Relaxed crystal structures

Ti3Cu2 (I4/mmm), relaxed in r2SCAN:
{"group": "I4/mmm", "cell": {"a": 2.973, "c": 16.839}, "sites": [["Ti", "2a", 0, 0, 0], ["Ti", "4e", 0, 0, 0.1955], ["Cu", "4e", 0, 0, 0.3996]]}

Ti3Ni2Zn3 (R-3m), relaxed in r2SCAN:
{"group": "R-3m", "cell": {"a": 4.298, "c": 20.772}, "sites": [["Zn", "3a", 0, 0, 0], ["Zn", "6c", 0, 0, 0.124], ["Ti", "6c", 0, 0, 0.2622], ["Ni", "6c", 0, 0, 0.3854], ["Ti", "3b", 0, 0, 0.5]]}

Ti3CrAl2 (P-3m1), relaxed in r2SCAN:
{"group": "P-3m1", "cell": {"a": 4.401, "c": 5.442}, "sites": [["Cr", "1a", 0, 0, 0], ["Ti", "1b", 0, 0, 0.5], ["Ti", "2d", "1/3", "2/3", 0.8335], ["Al", "2d", "1/3", "2/3", 0.3142]]}
